Relaxed surfaces of HfZrO (P31m)

Miller indices refer to the conventional cell with roughly a = 5.6 Å, c = 5.2 Å. A slab's termination, or an adsorbate's site, needn't be the most stable one. Unless it was free, the lattice is the bulk crystal's, which may come from another functional.

A (0001) slab (9 Hf, 9 O and 9 Zr atoms), relaxed in r2SCAN with the first 11 atoms held:
27
Lattice="5.5959 0 0 -2.7979 4.8462 0 0 0 30.5044" pbc="T T F"
O 2.798 1.615 12.668
O 0 3.231 12.668
Zr 3.728 0 14.024
Zr 0.934 1.617 14.024
Zr -1.864 3.229 14.024
O 0 0 15.321
Hf 1.866 0 16.555
Hf -0.933 1.616 16.555
Hf 1.865 3.23 16.555
O 2.798 1.615 17.836
O 0 3.231 17.836
O 2.798 1.615 7.858
Zr 3.727 0.069 8.881
Zr 0.994 1.584 8.881
Zr 3.672 3.193 8.881
O 0 0 10.213
Hf 1.867 0.005 11.382
Hf 4.658 1.614 11.382
Hf 1.869 3.227 11.382
Zr 0.929 1.617 19.189
Zr -1.862 3.233 19.189
Zr 0.933 4.842 19.189
O 0 0 20.422
Hf -0.861 1.651 21.713
Hf 1.798 3.274 21.713
Hf -0.937 4.767 21.713
O 0 3.231 22.708

A (0001) slab (9 Hf, 9 O and 9 Zr atoms), relaxed in r2SCAN with the first 9 atoms held:
27
Lattice="5.5959 0 0 -2.7979 4.8462 0 0 0 29.1486" pbc="T T F"
Zr 3.728 0 12.668
Zr 0.934 1.617 12.668
Zr -1.864 3.229 12.668
O 0 0 13.965
Hf 1.866 0 15.199
Hf -0.933 1.616 15.199
Hf 1.865 3.23 15.199
O 2.798 1.615 16.48
O 0 3.231 16.48
Zr 3.745 0 7.535
Zr 0.926 1.603 7.535
Zr -1.872 3.243 7.535
O 0 0 8.853
Hf 1.867 0 10.015
Hf -0.934 1.617 10.015
Hf 1.864 3.229 10.015
O 2.798 1.615 11.302
O 0 3.231 11.302
Zr 3.735 0 17.836
Zr 0.93 1.611 17.836
Zr -1.868 3.235 17.836
O 0 0 19.079
Hf 1.918 0 20.382
Hf -0.959 1.661 20.382
Hf 1.839 3.185 20.382
O 2.798 1.615 21.316
O 0 3.231 21.316

A (11-21) slab (15 Hf, 15 O and 15 Zr atoms), relaxed in r2SCAN with the first 18 atoms held:
45
Lattice="7.6173 0 0 1.451 7.4778 0 0 0 26.2499" pbc="T T F"
Zr 3.599 0.871 10.982
Zr 1.541 3.367 10.982
Zr 7.105 5.859 10.985
O 5.888 0.668 11.158
O 1.777 5.653 11.158
Hf 0.51 0.421 11.368
Hf 6.073 2.913 11.368
Hf 4.017 5.407 11.368
O 2.033 1.676 12.421
Zr 5.652 0.475 13.443
Zr 3.599 2.968 13.446
Zr 1.543 5.458 13.443
O 5.888 2.762 13.619
O 3.833 5.254 13.619
Hf 2.566 0.022 13.829
Hf 0.51 2.515 13.829
Hf 6.072 5.007 13.828
O 7.595 6.263 14.881
O 9.033 7.449 7.763
Zr 1.485 1.224 8.505
O 3.815 1.081 8.576
O 1.788 3.539 8.576
Zr 7.133 3.715 8.653
Zr 5.005 6.295 8.653
Hf 6.076 0.799 8.906
Hf 1.942 5.812 8.906
Hf 3.971 3.275 9.023
O 5.505 4.539 9.955
Zr 0.09 0.075 15.878
Zr 5.67 2.575 15.899
Zr 3.608 5.076 15.899
O 7.971 2.336 16.091
O 3.811 7.38 16.091
Hf 2.583 2.13 16.304
Hf 8.111 4.601 16.285
Hf 6.061 7.086 16.285
O 4.132 3.407 17.367
Zr 7.682 2.265 18.34
Zr 5.711 4.709 18.264
Zr 3.686 7.11 18.34
Hf 8.149 6.719 18.599
Hf 4.68 1.711 18.658
Hf 2.571 4.269 18.658
O 8.004 4.538 18.74
O 5.98 6.993 18.74

A (11-22) slab (18 Hf, 18 O and 18 Zr atoms), relaxed in r2SCAN with the first 24 atoms held:
54
Lattice="7.6173 0 0 0 9.6924 0 0 0 26.0779" pbc="T T F"
O 3.18 1.615 10.934
O 3.18 8.077 10.934
O 7.035 0 10.985
Zr 4.784 0 11.299
Zr 4.786 3.229 11.297
Zr 4.786 6.464 11.297
Hf 7.187 1.616 12.524
Hf 7.188 4.846 12.524
Hf 7.187 8.076 12.524
O 1.125 3.231 12.833
O 1.125 6.462 12.833
O 4.98 4.846 12.883
Zr 2.731 1.617 13.195
Zr 2.728 4.846 13.197
Zr 2.731 8.075 13.195
Hf 5.133 0 14.422
Hf 5.132 3.23 14.422
Hf 5.132 6.462 14.422
O 6.687 1.615 14.731
O 6.687 8.077 14.731
O 2.925 0 14.781
Zr 0.673 0 15.096
Zr 0.675 3.229 15.093
Zr 0.675 6.464 15.093
Zr 1.358 0 7.625
Zr 1.385 3.202 7.631
Zr 1.385 6.491 7.631
Hf 3.675 1.698 8.792
Hf 3.675 7.994 8.792
Hf 3.667 4.846 8.881
O 5.255 3.259 8.968
O 5.255 6.433 8.968
O 1.53 4.846 9.158
Zr 6.86 4.846 9.338
Zr 6.857 1.65 9.401
Zr 6.857 8.042 9.401
Hf 1.59 0 10.628
Hf 1.609 3.234 10.656
Hf 1.609 6.458 10.656
Hf 3.068 1.634 16.339
Hf 3.075 4.846 16.304
Hf 3.068 8.058 16.339
O 0.748 4.846 16.591
O 4.591 3.253 16.692
O 4.591 6.439 16.692
Zr 6.203 4.846 16.889
Zr 6.182 1.577 16.96
Zr 6.182 8.115 16.96
Hf 1.106 0 18.14
Hf 1.091 3.299 18.087
Hf 1.091 6.394 18.087
O 6.664 0 18.305
O 2.184 1.674 18.445
O 2.184 8.018 18.445

A (2-1-11) slab (15 Hf, 15 O and 15 Zr atoms), relaxed in r2SCAN with the first 17 atoms held:
45
Lattice="7.6173 0 0 1.451 7.4778 0 0 0 27.3025" pbc="T T F"
Zr 6.839 1.455 11.427
Zr 4.786 3.947 11.424
Zr 2.731 6.437 11.427
O 5.236 0.13 12.421
O 1.125 5.115 12.421
Hf 1.625 1.34 13.452
Hf 7.188 3.833 13.451
Hf 5.132 6.326 13.451
O 4.98 4.107 13.684
Zr 4.786 1.85 13.888
Zr 2.728 4.346 13.888
Zr 8.293 6.838 13.885
O 3.18 0.529 14.881
O 1.125 3.021 14.881
Hf 7.187 1.74 15.911
Hf 5.132 4.232 15.912
Hf 3.077 6.724 15.911
O 3.167 6.681 7.781
Hf 1.682 5.557 8.532
O 7.111 5.815 8.518
Hf 5.823 0.514 8.717
Hf 3.71 2.986 8.68
Zr 1.279 0.963 8.924
Zr 4.827 6.029 8.894
Zr 6.812 3.562 8.992
O 3.226 4.745 9.924
O 5.273 2.23 9.991
Hf 3.672 0.914 10.979
Hf 1.646 3.428 10.997
Hf 7.195 5.906 10.994
O 1.464 1.225 11.194
O 8.497 6.977 16.16
Zr 8.259 4.742 16.346
Zr 2.703 2.253 16.363
Zr 6.232 7.254 16.373
O 4.602 5.907 17.32
O 6.658 3.375 17.36
Hf 3.125 4.603 18.318
Hf 5.109 2.171 18.406
Hf 8.657 7.247 18.372
Zr 2.635 0.187 18.645
Zr 6.213 5.148 18.682
O 2.891 2.441 18.809
Zr 0.598 2.628 18.85
O 6.664 1.399 19.535
